Relaxed structures from a DFT study of interstitial H near the interface of pseudomorphic Al0.25Ga0.75N on GaN(0001)

They can include metastable forms and reference structures, such as a clean host or a free molecule. Learned potentials proposed many of the starting structures, and made any amorphous part.

A periodic cell (Al20Ga140HN160, net moment 1 μB), relaxed in r2SCAN:
321
Lattice="12.7344 0 0 0 11.0283 0 0 0 25.7721" pbc="T T T"
N 3.181 1.838 0.669
N 6.364 1.839 0.712
N 9.548 1.837 0.667
N 12.731 1.84 0.714
N 1.587 4.594 0.714
N 4.774 4.594 0.714
N 7.954 4.594 0.712
N 11.141 4.594 0.714
N 3.181 7.353 0.714
N 6.364 7.352 0.667
N 9.548 7.354 0.712
N 12.731 7.351 0.669
N 1.59 10.108 0.715
N 4.771 10.108 0.712
N 7.958 10.108 0.709
N 11.138 10.108 0.713
Ga 1.594 0.922 1.338
Ga 4.767 0.921 1.337
Ga 7.961 0.921 1.336
Ga 11.134 0.921 1.337
Ga 3.18 3.67 1.339
Ga 6.364 3.675 1.349
Ga 9.548 3.669 1.337
Ga 1.584 6.435 1.339
Ga 4.778 6.436 1.338
Ga 7.951 6.436 1.336
Ga 11.144 6.436 1.338
Ga 3.181 9.189 1.349
Ga 6.365 9.184 1.336
Ga 9.547 9.19 1.347
Ga 12.731 9.183 1.337
Ga 12.731 3.676 1.35
N 1.591 0.921 3.293
N 4.77 0.92 3.291
N 7.958 0.919 3.288
N 11.138 0.92 3.291
N 3.18 3.674 3.293
N 6.364 3.676 3.298
N 9.548 3.674 3.291
N 12.732 3.676 3.301
N 1.587 6.433 3.293
N 4.774 6.434 3.293
N 7.954 6.434 3.289
N 11.142 6.433 3.293
N 3.181 9.189 3.298
N 6.365 9.188 3.289
N 9.547 9.19 3.296
N 12.731 9.187 3.291
Ga 3.182 1.838 3.931
Ga 6.366 1.836 3.924
Ga 9.547 1.837 3.928
Ga 12.731 1.837 3.928
Ga 1.59 4.595 3.93
Ga 4.772 4.594 3.928
Ga 7.957 4.596 3.924
Ga 11.139 4.594 3.928
Ga 3.18 7.35 3.928
Ga 6.366 7.353 3.928
Ga 9.547 7.352 3.924
Ga 12.732 7.351 3.931
Ga 1.588 10.109 3.923
Ga 4.775 10.109 3.924
Ga 7.955 10.109 3.926
Ga 11.139 10.109 3.924
N 3.182 1.84 5.887
N 6.367 1.837 5.878
N 9.546 1.837 5.88
N 12.73 1.839 5.885
N 1.589 4.595 5.889
N 4.772 4.593 5.885
N 7.957 4.596 5.878
N 11.14 4.593 5.885
N -0.001 7.352 5.887
N 3.179 7.351 5.885
N 6.367 7.353 5.88
N 9.546 7.353 5.879
N 1.589 10.109 5.877
N 4.775 10.108 5.878
N 7.956 10.109 5.881
N 11.138 10.109 5.879
Ga 1.589 0.916 6.508
Ga 4.778 0.917 6.511
Ga 7.956 0.917 6.516
Ga 11.136 0.917 6.511
Ga 3.18 3.677 6.52
Ga 6.368 3.673 6.511
Ga 9.545 3.674 6.511
Ga 12.732 3.676 6.52
Ga 1.589 6.432 6.52
Ga 4.776 6.435 6.508
Ga 7.957 6.433 6.515
Ga 11.136 6.435 6.508
Ga 3.182 9.194 6.51
Ga 6.366 9.19 6.516
Ga 9.547 9.19 6.516
Ga 12.731 9.194 6.51
N 1.589 0.913 8.463
N 4.78 0.916 8.466
N 7.957 0.918 8.473
N 11.134 0.916 8.466
N 0 3.677 8.493
N 3.18 3.677 8.49
N 6.37 3.672 8.468
N 9.544 3.673 8.466
N 1.59 6.432 8.49
N 4.78 6.437 8.463
N 7.957 6.432 8.471
N 11.133 6.436 8.463
N 3.183 9.197 8.468
N 6.367 9.19 8.472
N 9.547 9.19 8.474
N 12.73 9.197 8.466
Ga 3.184 1.821 9.083
Ga 6.368 1.836 9.107
Ga 9.546 1.837 9.105
Ga 12.729 1.82 9.086
Ga 1.591 4.596 9.115
Ga 4.788 4.602 9.086
Ga 7.958 4.596 9.105
Ga 11.124 4.602 9.087
Ga 3.196 7.361 9.086
Ga 6.37 7.354 9.104
Ga 9.544 7.353 9.107
Ga 12.717 7.362 9.084
Ga 1.588 10.106 9.104
Ga 4.779 10.11 9.105
Ga 7.956 10.111 9.109
Ga 11.137 10.11 9.105
N 3.187 1.807 11.038
N 12.726 1.806 11.045
N 4.798 4.607 11.044
N 11.111 4.607 11.045
N 3.205 7.369 11.043
N 12.707 7.372 11.038
N 6.366 1.837 11.067
N 9.547 1.84 11.062
N 7.959 4.599 11.065
N 6.368 7.353 11.061
N 9.545 7.35 11.067
N 1.587 10.107 11.066
N 4.783 10.109 11.065
N 7.954 10.111 11.068
N 11.135 10.11 11.065
N 1.592 4.597 11.152
Ga 3.261 3.627 11.615
Ga 12.653 3.63 11.61
Ga 1.587 6.527 11.615
Ga 1.591 0.913 11.701
Ga 4.784 0.909 11.706
Ga 7.958 0.918 11.706
Ga 11.126 0.91 11.706
Ga 6.379 3.674 11.694
Ga 9.535 3.673 11.707
Ga 4.784 6.439 11.7
Ga 7.955 6.435 11.706
Ga 11.133 6.438 11.702
Ga 3.19 9.204 11.694
Ga 6.369 9.187 11.706
Ga 9.544 9.189 11.695
Ga 12.723 9.202 11.705
N 3.216 3.622 13.612
N 6.365 3.677 13.645
N 12.697 3.655 13.591
Ga 1.596 4.598 13.575
N 1.56 6.49 13.612
N 3.182 9.19 13.644
N 9.549 9.189 13.645
N 1.621 0.94 13.665
N 4.742 0.937 13.668
N 7.989 0.937 13.669
N 11.111 0.938 13.67
N 9.551 3.642 13.67
N 4.802 6.45 13.665
N 11.175 6.449 13.665
N 7.926 6.451 13.669
N 6.365 9.153 13.669
N 12.732 9.154 13.668
Ga 0 1.83 14.289
Al 3.181 1.831 14.272
Ga 6.367 1.838 14.286
Al 9.548 1.838 14.274
Ga 4.782 4.601 14.286
Ga 7.957 4.596 14.287
Ga 11.135 4.601 14.289
Ga 3.191 7.356 14.286
Al 6.367 7.353 14.273
Ga 9.547 7.354 14.286
Al 12.726 7.355 14.272
Ga 1.59 10.108 14.286
Ga 4.776 10.108 14.286
Ga 7.957 10.109 14.286
Ga 11.137 10.108 14.287
H 1.582 4.591 15.481
N 3.18 1.844 16.167
N 9.547 1.838 16.169
N 6.364 1.874 16.244
N 12.73 1.878 16.246
N 4.8 4.575 16.243
N 7.925 4.578 16.243
N 11.175 4.574 16.246
N 0.003 7.349 16.167
N 6.361 7.349 16.167
N 3.177 7.388 16.243
N 9.551 7.385 16.244
N 1.62 10.095 16.244
N 4.742 10.091 16.243
N 7.987 10.089 16.244
N 11.108 10.089 16.244
N 1.558 4.577 16.491
Al 6.37 3.675 16.847
Al 3.183 9.197 16.847
Al 9.546 9.188 16.846
Ga 1.595 0.924 16.857
Ga 4.771 0.918 16.851
Ga 7.962 0.92 16.85
Ga 11.127 0.917 16.852
Ga 3.235 3.637 16.912
Al 12.679 3.645 16.911
Ga 9.541 3.667 16.852
Ga 4.78 6.437 16.857
Ga 7.95 6.437 16.851
Ga 11.146 6.436 16.857
Ga 1.582 6.5 16.912
Ga 6.365 9.181 16.85
Ga 12.729 9.189 16.852
N 6.363 3.676 18.736
N 3.181 9.189 18.737
N 9.547 9.188 18.736
N 1.622 0.939 18.812
N 4.738 0.937 18.807
N 7.989 0.938 18.806
N 11.106 0.936 18.808
N 3.19 3.632 18.845
N 9.546 3.638 18.807
N 12.719 3.668 18.779
N 1.556 6.462 18.845
N 4.804 6.451 18.81
N 7.922 6.451 18.806
N 11.175 6.451 18.811
N 6.364 9.15 18.805
N 12.73 9.151 18.807
Al 3.183 1.828 19.431
Ga 6.364 1.844 19.415
Al 9.546 1.837 19.414
Ga 12.728 1.832 19.434
Ga 1.582 4.59 19.436
Ga 4.788 4.594 19.433
Ga 7.949 4.591 19.415
Ga 11.134 4.595 19.434
Ga 3.188 7.365 19.433
Al 6.365 7.352 19.413
Ga 9.546 7.359 19.415
Al 12.725 7.357 19.431
Ga 1.595 10.103 19.417
Ga 4.768 10.105 19.415
Ga 7.961 10.105 19.413
Ga 11.131 10.104 19.416
N 3.18 1.833 21.312
N 9.548 1.838 21.3
N 6.364 7.351 21.299
N 12.728 7.353 21.312
N 6.364 1.876 21.369
N 12.731 1.871 21.382
N 1.555 4.575 21.383
N 4.807 4.577 21.381
N 7.922 4.575 21.37
N 11.169 4.577 21.382
N 3.183 7.391 21.381
N 9.547 7.389 21.37
N 1.621 10.088 21.372
N 4.739 10.089 21.37
N 7.988 10.09 21.368
N 11.105 10.089 21.37
Ga 1.595 0.918 21.986
Ga 4.768 0.92 21.981
Ga 7.962 0.922 21.975
Ga 11.129 0.92 21.981
Ga 3.182 3.666 21.984
Al 6.366 3.674 21.981
Ga 9.544 3.666 21.981
Al 12.729 3.674 21.984
Ga 1.581 6.438 21.984
Ga 4.782 6.438 21.985
Ga 7.949 6.436 21.977
Ga 11.142 6.438 21.985
Al 3.181 9.191 21.982
Ga 6.364 9.181 21.976
Al 9.546 9.189 21.976
Ga 12.73 9.184 21.982
N 1.623 0.938 23.936
N 4.738 0.938 23.933
N 7.991 0.938 23.928
N 11.103 0.938 23.933
N 3.181 3.635 23.935
N 9.546 3.634 23.933
N 6.364 3.675 23.869
N 12.73 3.675 23.872
N 1.554 6.453 23.935
N 4.808 6.453 23.935
N 7.921 6.452 23.93
N 11.173 6.453 23.935
N 6.364 9.149 23.929
N 3.18 9.191 23.87
N 9.547 9.189 23.866
N 12.731 9.15 23.934
Al 3.181 1.837 24.546
Ga 6.365 1.841 24.535
Al 9.546 1.837 24.544
Ga 12.73 1.841 24.537
Ga 1.585 4.592 24.537
Ga 4.777 4.592 24.537
Ga 7.952 4.592 24.536
Ga 11.142 4.592 24.537
Ga 3.181 7.356 24.537
Al 6.365 7.352 24.544
Ga 9.546 7.356 24.535
Al 12.731 7.352 24.546
Ga 1.593 10.106 24.539
Ga 4.769 10.106 24.536
Ga 7.96 10.106 24.532
Ga 11.134 10.106 24.536

A periodic cell (Al20Ga140HN160, charge +1), relaxed in HSE06:
321
Lattice="12.7344 0 0 0 11.0283 0 0 0 25.7721" pbc="T T T"
N 3.182 1.839 0.676
N 6.365 1.841 0.719
N 9.549 1.838 0.673
N 12.733 1.841 0.719
N 1.588 4.594 0.72
N 4.775 4.594 0.72
N 7.955 4.594 0.717
N 11.143 4.594 0.717
N 3.182 7.355 0.721
N 6.365 7.353 0.673
N 9.549 7.355 0.713
N 12.733 7.353 0.673
N 1.592 10.109 0.719
N 4.771 10.109 0.719
N 7.959 10.109 0.717
N 11.139 10.109 0.717
Ga 1.595 0.923 1.34
Ga 4.768 0.923 1.34
Ga 7.962 0.922 1.337
Ga 11.136 0.922 1.337
Ga 3.182 3.671 1.34
Ga 9.549 3.671 1.335
Ga 1.584 6.436 1.338
Ga 4.779 6.436 1.338
Ga 7.953 6.437 1.335
Ga 11.145 6.437 1.335
Ga 6.365 9.185 1.337
Ga 9.549 9.19 1.347
Ga 12.733 9.185 1.337
Ga 6.365 3.676 1.352
Ga 12.732 3.676 1.352
Ga 3.182 9.192 1.353
N 1.593 0.922 3.3
N 4.77 0.922 3.3
N 7.958 0.921 3.296
N 11.14 0.921 3.296
N -0.001 3.676 3.308
N 3.182 3.673 3.3
N 6.364 3.676 3.308
N 9.549 3.675 3.292
N 1.588 6.433 3.297
N 4.776 6.433 3.297
N 7.956 6.435 3.292
N 11.142 6.435 3.292
N -0.001 9.189 3.296
N 3.182 9.193 3.308
N 6.364 9.189 3.296
N 9.549 9.19 3.3
Ga -0.001 1.836 3.93
Ga 3.182 1.838 3.937
Ga 6.364 1.836 3.93
Ga 9.549 1.84 3.926
Ga 1.592 4.595 3.93
Ga 4.771 4.595 3.93
Ga 7.959 4.597 3.923
Ga 11.139 4.597 3.923
Ga 3.182 7.351 3.923
Ga 6.367 7.352 3.926
Ga 9.549 7.352 3.925
Ga 12.731 7.352 3.926
Ga 1.588 10.112 3.93
Ga 4.775 10.112 3.93
Ga 7.957 10.11 3.923
Ga 11.14 10.11 3.923
N 0.002 1.835 5.894
N 3.182 1.839 5.902
N 6.362 1.835 5.894
N 9.549 1.84 5.883
N 1.594 4.594 5.895
N 4.769 4.594 5.895
N 7.959 4.597 5.882
N 11.139 4.597 5.882
N 3.182 7.352 5.88
N 6.367 7.352 5.883
N 9.549 7.352 5.883
N 12.731 7.352 5.883
N 1.588 10.114 5.894
N 4.775 10.114 5.894
N 7.959 10.109 5.881
N 11.139 10.109 5.881
Ga 1.592 0.921 6.529
Ga 4.771 0.921 6.528
Ga 7.961 0.916 6.509
Ga 11.137 0.916 6.509
Ga 3.182 3.674 6.529
Ga 6.37 3.679 6.507
Ga 9.549 3.677 6.513
Ga 12.728 3.679 6.508
Ga 1.589 6.438 6.509
Ga 4.774 6.438 6.509
Ga 7.959 6.434 6.513
Ga 11.139 6.434 6.514
Ga 3.182 9.188 6.507
Ga 6.371 9.189 6.509
Ga 9.549 9.189 6.514
Ga 12.727 9.189 6.509
N 1.597 0.923 8.512
N 4.767 0.923 8.512
N 7.962 0.915 8.466
N 11.135 0.915 8.466
N 3.182 3.669 8.512
N 6.373 3.681 8.467
N 9.549 3.676 8.472
N 12.725 3.681 8.467
N 1.588 6.441 8.467
N 4.775 6.441 8.467
N 7.96 6.433 8.473
N 11.138 6.433 8.473
N 3.182 9.184 8.468
N 6.373 9.189 8.467
N 9.549 9.19 8.476
N 12.725 9.189 8.467
Ga 3.182 1.839 9.138
Ga 6.386 1.846 9.085
Ga 9.549 1.839 9.101
Ga 12.712 1.846 9.085
Ga 1.572 4.609 9.085
Ga 4.792 4.609 9.085
Ga 7.965 4.599 9.106
Ga 11.133 4.599 9.106
Ga 3.182 7.347 9.104
Ga 6.372 7.352 9.101
Ga 9.549 7.352 9.108
Ga 12.726 7.352 9.101
Ga 1.585 10.088 9.085
Ga 4.779 10.088 9.085
Ga 7.96 10.11 9.106
Ga 11.138 10.11 9.106
N 6.401 1.849 11.041
N 12.697 1.849 11.041
N 1.563 4.622 11.041
N 4.801 4.622 11.041
N 1.579 10.072 11.042
N 4.785 10.072 11.041
N 9.549 1.843 11.058
N 7.964 4.598 11.066
N 11.135 4.598 11.066
N 3.182 7.345 11.066
N 6.376 7.351 11.058
N 9.549 7.351 11.068
N 12.722 7.351 11.058
N 7.957 10.114 11.067
N 11.141 10.113 11.067
N 3.182 1.838 11.251
Ga 1.475 0.853 11.622
Ga 4.889 0.852 11.622
Ga 3.182 3.811 11.622
Ga 7.98 0.919 11.708
Ga 11.118 0.919 11.708
Ga 6.377 3.683 11.693
Ga 9.549 3.676 11.707
Ga 12.721 3.683 11.693
Ga 7.962 6.432 11.708
Ga 11.136 6.432 11.708
Ga 1.575 6.455 11.707
Ga 4.788 6.455 11.707
Ga 3.182 9.181 11.692
Ga 6.384 9.172 11.708
Ga 9.549 9.188 11.696
Ga 12.714 9.172 11.708
Al 3.182 1.839 13.386
N 1.59 0.919 13.602
N 4.774 0.919 13.602
N 0.002 3.674 13.64
N 3.182 3.678 13.602
N 6.361 3.674 13.64
N 3.182 9.195 13.639
N 9.549 9.191 13.644
N 7.986 0.939 13.668
N 11.112 0.939 13.668
N 9.549 3.642 13.668
N 1.56 6.45 13.667
N 7.926 6.45 13.668
N 11.171 6.45 13.668
N 4.804 6.45 13.667
N 0 9.157 13.667
N 6.363 9.157 13.667
Ga 0 1.843 14.286
Ga 6.364 1.843 14.286
Al 9.549 1.84 14.275
Ga 1.586 4.592 14.286
Ga 4.777 4.592 14.286
Ga 7.957 4.595 14.289
Ga 11.141 4.595 14.289
Ga 3.182 7.354 14.288
Al 6.367 7.352 14.275
Ga 9.549 7.354 14.289
Al 12.731 7.352 14.275
Ga 1.594 10.108 14.286
Ga 4.769 10.108 14.286
Ga 7.96 10.109 14.289
Ga 11.138 10.109 14.289
H 3.179 1.837 15.421
N 9.549 1.84 16.168
N 0.003 1.87 16.24
N 6.36 1.87 16.24
N 1.566 4.577 16.24
N 4.797 4.577 16.24
N 7.923 4.575 16.243
N 11.175 4.575 16.243
N 3.182 7.393 16.242
N 6.366 7.352 16.167
N 9.549 7.386 16.243
N 12.732 7.352 16.167
N 1.619 10.098 16.24
N 4.744 10.098 16.24
N 7.987 10.093 16.243
N 11.11 10.092 16.243
N 3.182 1.839 16.427
Al 9.549 9.189 16.848
Ga 1.544 0.894 16.914
Ga 4.818 0.893 16.913
Ga 7.97 0.923 16.852
Ga 11.128 0.923 16.852
Al 0 3.676 16.851
Ga 3.181 3.729 16.913
Al 6.363 3.676 16.851
Ga 9.549 3.669 16.853
Ga 1.58 6.445 16.853
Ga 4.783 6.445 16.853
Ga 7.951 6.436 16.852
Ga 11.147 6.436 16.852
Al 3.182 9.194 16.851
Ga 6.37 9.178 16.852
Ga 12.728 9.178 16.852
N 0.001 3.675 18.741
N 6.362 3.675 18.741
N 3.182 9.193 18.741
N 9.549 9.191 18.737
N 1.612 0.932 18.846
N 4.751 0.932 18.845
N 7.989 0.939 18.806
N 11.108 0.939 18.806
N 9.549 3.639 18.806
N 3.181 3.651 18.845
N 1.557 6.452 18.806
N 4.806 6.453 18.806
N 7.924 6.451 18.806
N 11.173 6.452 18.806
N 6.364 9.153 18.806
N 12.733 9.153 18.806
Al 3.182 1.838 19.435
Ga 6.374 1.85 19.435
Al 9.549 1.839 19.415
Ga 12.723 1.85 19.435
Ga 1.575 4.598 19.435
Ga 4.788 4.598 19.435
Ga 7.951 4.592 19.416
Ga 11.147 4.592 19.416
Ga 3.182 7.36 19.418
Al 6.367 7.352 19.415
Ga 9.549 7.36 19.415
Al 12.731 7.352 19.415
Ga 1.595 10.096 19.435
Ga 4.769 10.096 19.435
Ga 7.965 10.106 19.416
Ga 11.133 10.106 19.416
N 3.182 1.839 21.316
N 9.549 1.838 21.302
N 6.365 7.353 21.302
N 12.732 7.353 21.302
N 6.368 1.878 21.384
N 12.73 1.878 21.384
N 1.554 4.579 21.384
N 4.809 4.579 21.384
N 7.925 4.576 21.371
N 11.173 4.577 21.371
N 3.182 7.389 21.373
N 9.549 7.39 21.37
N 1.622 10.087 21.384
N 4.741 10.087 21.384
N 7.989 10.092 21.371
N 11.109 10.091 21.371
Ga 1.596 0.923 21.986
Ga 4.768 0.923 21.986
Ga 7.967 0.923 21.983
Ga 11.13 0.923 21.983
Ga 3.182 3.67 21.986
Al 6.368 3.678 21.987
Ga 9.549 3.667 21.978
Al 12.729 3.678 21.987
Ga 1.581 6.441 21.984
Ga 4.782 6.441 21.984
Ga 7.95 6.438 21.977
Ga 11.148 6.438 21.977
Al 3.182 9.188 21.988
Ga 6.368 9.18 21.983
Al 9.549 9.19 21.977
Ga 12.73 9.18 21.983
N 1.624 0.939 23.939
N 4.74 0.939 23.939
N 7.992 0.939 23.936
N 11.106 0.939 23.936
N 3.182 3.638 23.939
N 9.549 3.637 23.933
N 6.366 3.677 23.877
N 12.732 3.677 23.877
N 1.556 6.454 23.937
N 4.808 6.455 23.937
N 7.923 6.453 23.932
N 11.175 6.453 23.932
N 3.182 9.19 23.878
N 6.366 9.151 23.936
N 9.549 9.191 23.869
N 12.731 9.151 23.936
Al 3.182 1.839 24.549
Ga 6.366 1.843 24.539
Al 9.549 1.839 24.546
Ga 12.732 1.843 24.539
Ga 1.585 4.593 24.539
Ga 4.778 4.594 24.539
Ga 7.953 4.593 24.537
Ga 11.144 4.594 24.537
Ga 3.182 7.358 24.541
Al 6.366 7.353 24.546
Ga 9.549 7.358 24.533
Al 12.732 7.353 24.546
Ga 1.594 10.107 24.539
Ga 4.77 10.107 24.539
Ga 7.962 10.107 24.537
Ga 11.135 10.107 24.537

A periodic cell (Al20Ga140HN160, charge +1), relaxed in HSE06:
321
Lattice="12.7344 0 0 0 11.0283 0 0 0 25.7721" pbc="T T T"
N 3.178 1.839 0.667
N 6.362 1.841 0.711
N 9.545 1.839 0.665
N 12.729 1.841 0.711
N 1.585 4.595 0.712
N 4.772 4.595 0.711
N 7.952 4.595 0.71
N 11.139 4.595 0.71
N 3.179 7.356 0.712
N 6.362 7.354 0.666
N 9.546 7.356 0.709
N 12.729 7.353 0.667
N 1.588 10.109 0.711
N 4.768 10.11 0.711
N 7.956 10.11 0.709
N 11.135 10.109 0.71
Ga 1.591 0.923 1.336
Ga 4.765 0.923 1.337
Ga 7.959 0.923 1.335
Ga 11.132 0.923 1.335
Ga 3.179 3.672 1.337
Ga 6.362 3.677 1.349
Ga 9.546 3.672 1.335
Ga 12.729 3.677 1.349
Ga 1.581 6.437 1.336
Ga 4.776 6.437 1.336
Ga 7.949 6.437 1.335
Ga 11.142 6.437 1.335
Ga 3.178 9.191 1.349
Ga 6.362 9.186 1.335
Ga 9.545 9.191 1.348
Ga 12.729 9.185 1.335
N 1.589 0.921 3.292
N 4.769 0.921 3.292
N 7.957 0.92 3.291
N 11.136 0.921 3.291
N 3.179 3.674 3.292
N 6.363 3.677 3.299
N 9.546 3.674 3.29
N 12.73 3.676 3.299
N 1.585 6.435 3.292
N 4.773 6.435 3.291
N 7.953 6.435 3.29
N 11.14 6.435 3.29
N 3.179 9.191 3.3
N 6.363 9.189 3.291
N 9.546 9.191 3.298
N 12.73 9.189 3.291
Ga 3.179 1.839 3.93
Ga 6.363 1.838 3.927
Ga 9.547 1.839 3.929
Ga 12.73 1.837 3.927
Ga 1.589 4.596 3.927
Ga 4.771 4.596 3.927
Ga 7.956 4.596 3.926
Ga 11.137 4.596 3.926
Ga 3.179 7.351 3.926
Ga 6.364 7.353 3.929
Ga 9.547 7.352 3.926
Ga 12.73 7.353 3.929
Ga 1.586 10.11 3.927
Ga 4.772 10.11 3.927
Ga 7.954 10.11 3.926
Ga 11.139 10.11 3.926
N 3.18 1.838 5.887
N 6.364 1.838 5.884
N 9.548 1.838 5.885
N 12.731 1.837 5.884
N 1.589 4.595 5.884
N 4.772 4.595 5.884
N 7.957 4.596 5.883
N 11.139 4.595 5.883
N 3.18 7.351 5.883
N 6.364 7.352 5.885
N 9.548 7.352 5.883
N 12.731 7.352 5.885
N 1.588 10.109 5.884
N 4.773 10.109 5.884
N 7.956 10.109 5.883
N 11.139 10.109 5.883
Ga 1.588 0.919 6.516
Ga 4.773 0.919 6.516
Ga 7.956 0.918 6.515
Ga 11.139 0.918 6.515
Ga 3.18 3.677 6.516
Ga 6.365 3.677 6.514
Ga 9.548 3.676 6.516
Ga 12.731 3.676 6.515
Ga 1.589 6.433 6.515
Ga 4.772 6.434 6.515
Ga 7.957 6.433 6.515
Ga 11.139 6.433 6.516
Ga 3.18 9.19 6.514
Ga 6.365 9.19 6.515
Ga 9.548 9.19 6.515
Ga 12.73 9.19 6.515
N 1.589 0.918 8.477
N 4.774 0.918 8.476
N 7.958 0.918 8.473
N 11.14 0.918 8.474
N 3.181 3.676 8.477
N 6.366 3.676 8.475
N 9.549 3.676 8.474
N 12.731 3.676 8.476
N 1.589 6.433 8.474
N 4.773 6.434 8.473
N 7.957 6.433 8.474
N 11.139 6.432 8.475
N 3.181 9.188 8.475
N 6.366 9.189 8.473
N 9.548 9.189 8.476
N 12.73 9.189 8.474
Ga 3.182 1.837 9.1
Ga 6.369 1.838 9.1
Ga 9.549 1.838 9.102
Ga 12.73 1.837 9.102
Ga 1.589 4.596 9.102
Ga 4.775 4.597 9.101
Ga 7.96 4.596 9.104
Ga 11.139 4.595 9.106
Ga 3.181 7.349 9.103
Ga 6.366 7.351 9.101
Ga 9.549 7.35 9.105
Ga 12.731 7.351 9.102
Ga 1.587 10.106 9.101
Ga 4.775 10.106 9.099
Ga 7.956 10.109 9.104
Ga 11.141 10.109 9.105
N 3.184 1.836 11.067
N 6.371 1.837 11.063
N 9.55 1.838 11.062
N 12.73 1.835 11.065
N 1.59 4.597 11.065
N 4.776 4.598 11.063
N 7.962 4.596 11.066
N 11.14 4.595 11.068
N 3.182 7.347 11.066
N 9.55 7.349 11.067
N 12.732 7.35 11.062
N 6.367 7.351 11.061
N 1.586 10.104 11.063
N 4.777 10.104 11.062
N 7.955 10.11 11.067
N 11.142 10.109 11.067
Ga 1.584 0.912 11.68
Ga 4.784 0.912 11.672
Ga 7.963 0.919 11.695
Ga 11.137 0.918 11.696
Ga 3.184 3.683 11.68
Ga 6.369 3.678 11.682
Ga 9.55 3.674 11.698
Ga 12.732 3.675 11.687
Ga 1.587 6.435 11.696
Ga 4.777 6.436 11.695
Ga 7.957 6.434 11.698
Ga 11.141 6.432 11.699
Ga 3.18 9.187 11.682
Ga 6.368 9.185 11.695
Ga 9.549 9.188 11.687
Ga 12.729 9.184 11.696
N 4.765 0.924 13.649
N 0.004 3.671 13.646
N 6.368 3.678 13.639
N 3.18 9.188 13.639
N 9.547 9.189 13.641
N 1.621 0.928 13.652
N 7.99 0.937 13.664
N 11.111 0.934 13.666
N 3.189 3.641 13.652
N 9.551 3.641 13.664
N 1.561 6.449 13.665
N 11.17 6.447 13.664
N 4.804 6.452 13.663
N 7.927 6.45 13.664
N 6.365 9.155 13.663
N 12.73 9.152 13.664
Al 3.209 1.82 14.136
Ga 6.375 1.844 14.261
Al 9.55 1.84 14.26
Ga 12.728 1.832 14.267
Ga 1.592 4.599 14.266
Ga 4.781 4.599 14.266
Ga 7.961 4.597 14.275
Ga 11.144 4.593 14.277
Al 12.729 7.348 14.26
Ga 3.183 7.351 14.274
Al 6.368 7.353 14.259
Ga 9.549 7.353 14.277
Ga 1.587 10.1 14.267
Ga 4.773 10.098 14.261
Ga 7.959 10.108 14.273
Ga 11.136 10.104 14.276
H 2.193 2.417 15.845
N 3.056 1.908 16.096
N 9.54 1.843 16.16
N 0.009 1.862 16.241
N 6.338 1.884 16.229
N 1.576 4.566 16.241
N 4.827 4.602 16.233
N 7.93 4.581 16.235
N 11.176 4.571 16.238
N 12.726 7.34 16.159
N 3.182 7.385 16.236
N 6.367 7.367 16.159
N 9.547 7.388 16.236
N 1.607 10.059 16.233
N 4.72 10.111 16.229
N 7.979 10.1 16.235
N 11.105 10.092 16.237
Ga 7.965 0.926 16.841
Ga 11.116 0.921 16.842
Al 6.376 3.691 16.842
Ga 9.55 3.672 16.844
Ga 1.575 6.445 16.843
Ga 7.951 6.442 16.842
Ga 11.14 6.431 16.843
Ga 4.793 6.465 16.846
Al 3.172 9.178 16.843
Ga 6.368 9.187 16.841
Al 9.541 9.191 16.837
Ga 12.707 9.157 16.845
Ga 1.504 0.81 16.916
Ga 4.833 0.886 16.871
Al 12.729 3.676 16.85
Ga 3.236 3.802 16.919
N 6.361 3.682 18.73
N 12.731 3.675 18.736
N 3.173 9.191 18.731
N 9.54 9.194 18.728
N 1.612 0.928 18.823
N 7.977 0.944 18.794
N 11.101 0.94 18.797
N 4.72 0.95 18.784
N 9.545 3.641 18.798
N 3.186 3.65 18.824
N 1.553 6.452 18.798
N 4.803 6.457 18.8
N 7.918 6.457 18.797
N 11.168 6.452 18.798
N 6.354 9.163 18.794
N 12.725 9.151 18.799
Al 3.168 1.844 19.419
Al 9.541 1.842 19.407
Ga 6.364 1.859 19.415
Ga 12.713 1.851 19.425
Ga 1.568 4.6 19.426
Ga 4.795 4.606 19.434
Ga 7.951 4.598 19.41
Ga 11.141 4.594 19.412
Ga 3.177 7.358 19.414
Al 6.363 7.359 19.409
Ga 9.544 7.363 19.408
Al 12.724 7.35 19.41
Ga 1.587 10.085 19.433
Ga 4.755 10.101 19.415
Ga 7.958 10.11 19.408
Ga 11.124 10.106 19.41
N 3.175 1.841 21.296
N 9.542 1.84 21.292
N 6.36 7.357 21.293
N 12.728 7.353 21.295
N 6.356 1.878 21.361
N 12.726 1.877 21.37
N 1.553 4.579 21.371
N 4.804 4.582 21.375
N 7.92 4.579 21.363
N 11.169 4.578 21.364
N 3.177 7.392 21.365
N 9.544 7.392 21.362
N 1.616 10.089 21.374
N 4.734 10.097 21.361
N 7.983 10.094 21.36
N 11.103 10.092 21.363
Ga 1.591 0.924 21.98
Ga 4.76 0.927 21.979
Ga 7.96 0.925 21.973
Ga 11.124 0.924 21.976
Ga 3.177 3.671 21.98
Al 6.364 3.679 21.979
Ga 9.544 3.669 21.974
Al 12.726 3.679 21.98
Ga 1.577 6.442 21.979
Ga 4.779 6.445 21.98
Ga 7.945 6.441 21.973
Ga 11.142 6.439 21.974
Al 3.177 9.191 21.98
Ga 6.361 9.185 21.974
Al 9.543 9.192 21.972
Ga 12.722 9.18 21.979
N 1.62 0.94 23.928
N 4.734 0.941 23.927
N 7.986 0.941 23.924
N 11.101 0.94 23.926
N 3.178 3.638 23.928
N 9.544 3.638 23.925
N 6.362 3.677 23.866
N 12.728 3.678 23.867
N 1.552 6.455 23.928
N 4.804 6.456 23.929
N 7.918 6.455 23.924
N 11.171 6.455 23.925
N 3.178 9.192 23.866
N 6.36 9.153 23.924
N 9.544 9.192 23.862
N 12.727 9.152 23.928
Al 3.177 1.84 24.544
Ga 6.362 1.845 24.535
Al 9.544 1.84 24.541
Ga 12.727 1.845 24.535
Ga 1.581 4.594 24.535
Ga 4.775 4.594 24.534
Ga 7.949 4.595 24.533
Ga 11.14 4.594 24.533
Ga 3.178 7.359 24.536
Al 6.362 7.355 24.542
Ga 9.545 7.359 24.531
Al 12.727 7.353 24.543
Ga 1.59 10.107 24.534
Ga 4.765 10.108 24.535
Ga 7.957 10.109 24.532
Ga 11.13 10.108 24.534
